Relaxed crystal structures

Y4C3 (I-43d), relaxed in r2SCAN+rVV10:
{"group": "I-43d", "cell": {"a": 7.847}, "sites": [["Y", "16c", 0.0459, 0.0459, 0.0459], ["C", "12a", 0.375, 0, 0.25]]}

ZrBe2C2 (P-3m1), relaxed in r2SCAN+rVV10:
{"group": "P-3m1", "cell": {"a": 3.208, "c": 5.265}, "sites": [["Zr", "1a", 0, 0, 0], ["C", "2d", "1/3", "2/3", 0.2687], ["Be", "2d", "1/3", "2/3", 0.6209]]}

B4C (Cm), relaxed in r2SCAN+rVV10:
{"group": "Cm", "cell": {"a": 9.655, "b": 5.59, "c": 5.04, "beta": 127.44}, "sites": [["B", "2a", 0.5, 0, 0.5], ["C", "2a", 0.3787, 0, 0.1425], ["C", "2a", 0.6239, 0, 0.8553], ["C", "2a", 0.0026, 0, 0.3191], ["B", "2a", 0.9912, 0, 0.6337], ["B", "4b", 0.1627, 0.161, 0.3298], ["B", "4b", 0.8308, 0.1625, 0.6458], ["B", "2a", 0.1894, 0, 0.0558], ["B", "2a", 0.8061, 0, 0.9205], ["B", "4b", 0.9387, 0.2569, 0.0672], ["B", "4b", 0.057, 0.2544, 0.908]]}
